Relaxed surfaces of RbZr2N3 (P-3m1)

Miller indices refer to the conventional cell with roughly a = 3.4 Å, c = 9.4 Å. A slab's termination, or an adsorbate's site, needn't be the most stable one. Unless it was free, the lattice is the bulk crystal's, which may come from another functional.

A (01-12) slab (15 N, 5 Rb and 10 Zr atoms), relaxed in r2SCAN:
30
Lattice="3.3096 0 0 0 10.9995 0 0 0 26.454" pbc="T T F"
Rb 0 10.953 7.685
N 1.655 2.524 8.025
Zr 0 3.711 8.336
N 1.655 5.571 8.475
Zr 0 7.104 8.649
N 1.655 8.51 8.716
N 0 3.902 10.446
Rb 1.655 1.403 10.658
Zr 1.655 5.199 10.734
N 0 7.003 10.739
Zr 1.655 8.783 10.811
N 0 10.04 11.177
N 1.655 5.481 12.841
Rb 0 2.987 13.227
Zr 0 6.79 13.156
N 1.655 8.487 13.227
Zr 0 10.184 13.298
N 1.655 0.494 13.613
N 0 6.934 15.277
Zr 1.655 8.192 15.643
Zr 1.655 0.776 15.72
N 0 9.971 15.715
Rb 1.655 4.572 15.796
N 0 2.073 16.008
N 1.655 8.464 17.738
Zr 0 9.871 17.805
N 1.655 0.404 17.979
Zr 0 2.264 18.118
N 1.655 3.451 18.429
Rb 0 6.022 18.769

A (01-13) slab (30 N, 10 Rb and 20 Zr atoms), relaxed in r2SCAN:
60
Lattice="6.6192 0 0 -1.6548 12.7305 0 0 0 26.468" pbc="T T F"
Rb 4.964 11.991 7.441
N -0.027 10.288 8.832
N 3.336 10.288 8.832
Zr 1.655 8.958 9.024
Zr 4.964 8.883 9.07
N 0.008 7.387 9.162
N 3.301 7.386 9.16
N 0.002 4.34 9.291
N 3.308 4.344 9.303
Zr 1.655 5.582 9.381
Zr 4.965 5.566 9.385
Rb 1.677 1.88 9.588
Rb 4.942 1.867 9.607
Zr 0.007 11.025 10.807
Zr 3.303 11.023 10.809
N 1.655 12.335 10.902
N 4.964 12.341 10.864
N 4.964 9.241 11.121
N 1.655 9.263 11.097
N 1.654 6.164 11.415
N 4.965 6.166 11.416
Zr 0.004 7.492 11.463
Zr 3.306 7.492 11.464
Rb 0.002 3.782 12.105
Rb 3.307 3.788 12.115
Zr 0 0.162 12.929
Zr 3.31 0.162 12.944
N 1.65 1.496 13
N 4.97 1.497 13
N 0 11.205 13.234
N 3.31 11.205 13.234
N 0.005 8.183 13.468
N 3.304 8.183 13.468
Zr 1.654 9.518 13.539
Zr 4.964 9.518 13.523
Rb 1.652 5.897 14.363
Rb 4.967 5.891 14.353
Zr 1.651 2.187 15.005
Zr 4.968 2.188 15.004
N 0 3.516 15.053
N 3.309 3.514 15.052
N 3.31 0.439 15.347
N 0 0.416 15.371
N 1.655 10.07 15.604
N 4.964 10.076 15.566
Zr -0.007 11.386 15.661
Zr 3.316 11.387 15.659
Rb -0.022 7.8 16.88
Rb 3.332 7.813 16.861
Zr 0 4.098 17.087
Zr 3.309 4.114 17.083
N 1.653 5.34 17.177
N 4.966 5.336 17.165
N 1.647 2.293 17.306
N 4.973 2.293 17.308
Zr 0 0.721 17.444
Zr 3.31 0.797 17.398
N 0.027 12.122 17.636
N 3.283 12.122 17.636
Rb 1.656 10.419 19.027
